Monoclinic Nb3ReSe8 from first principles

The starting structure is a guess, made by putting other elements into another crystal's structure, and relaxing or resizing it with learned potentials.

r2SCAN+D3(BJ): meta-GGA DFT (our DFT code), gave the structure
HSE06+D3(BJ): hybrid DFT (our DFT code), at the r2SCAN+D3(BJ) geometry

Computing times, on virtual CPUs of a shared AMD EPYC server
Method | k-points | One run
r2SCAN+D3(BJ) (our DFT code) | 9×9×3 | 1.8 min on 12 CPUs
r2SCAN+D3(BJ) (VASP) | 9×9×3 | not given
mBEEF (VASP) | 9×9×3 | not given
r2SCAN (our DFT code) | 9×9×3 | 3.7 min on 2 CPUs
HSE06+D3(BJ) (our DFT code) | 9×9×3 | 5 min on 16 CPUs
HSEsol (our DFT code) | 5×5×2 | 2.3 min on 6 CPUs
PBEsol+DMFT (w2dynamics) | 10×10×4 | not given
One run is the wall time to compute the 12-atom cell from scratch, at fixed geometry with those k-points, plus any analysis of its bands, orbitals and charges, which differs between methods. DMFT's k-points and times are for primitive cells, which can have fewer atoms, and one run covers its bands and all the iterations of its loop.

r2SCAN+D3(BJ) tends to overstate a metal's moments. HSE06+D3(BJ) tends to make a metal's bands too wide and its moments too large, so a GGA is often nearer to measurement. The density of states is a broadened average over interpolated bands, and can be 20% or more from the value at the Fermi level itself. The spins were started parallel, and another order may lie lower.

Method | Formation energy (eV/atom) | Spin moment per atom (μB) | Volume per atom (Å³) | Density of states within 0.4 eV of E_F (states/eV per atom)
r2SCAN+D3(BJ) | −0.884 | 0.13 | 21.48 | 0.27
HSE06+D3(BJ) | n/a | 0.16 | n/a | 0.14

It has no band gap in r2SCAN+D3(BJ), and the states at the Fermi level are mainly Nb d and Se p. It has none in HSE06+D3(BJ) either. In VASP, r2SCAN+D3(BJ) gives a spin moment per atom of 0.06 μB and a density of states within 0.4 eV of E_F of 0.36 states/eV per atom. VdW-DF-cx in the program VASP disagrees on the density of states within 0.4 eV of E_F, giving 0.45 states/eV per atom. Local-orbital PBEsol in the program CP2K disagrees on the density of states within 0.4 eV of E_F, giving 0.44 states/eV per atom. Dynamical mean-field theory (PBEsol+DMFT in w2dynamics; U = 3 eV and J = 0.48 eV on Nb d; a static U of 3 eV on Se p) describes the paramagnet at 600 K. Such results depend on U and J, and some true Mott insulators stay metals. The paramagnet is a Fermi liquid. It has a mass enhancement of 1.2 and no large unscreened d moment.

{"space_group": "Cm (No. 8)", "abc_angstrom": [13.021, 3.401, 11.777], "angles": [90, 98.71, 90], "sites": [["Se", "2a", 0.1271, 0, 0.1888], ["Se", "2a", 0.1315, 0, 0.681], ["Se", "2a", 0.3707, 0, 0.8922], ["Se", "2a", 0.3724, 0, 0.3854], ["Se", "2a", 0.6306, 0, 0.9368], ["Se", "2a", 0.6322, 0, 0.4274], ["Se", "2a", 0.872, 0, 0.6366], ["Se", "2a", 0.8739, 0, 0.1474], ["Nb", "2a", 0.0003, 0, 0.0016], ["Nb", "2a", 0.0026, 0, 0.4887], ["Nb", "2a", 0.5017, 0, 0.7451], ["Re", "2a", 0.5011, 0, 0.2474]]}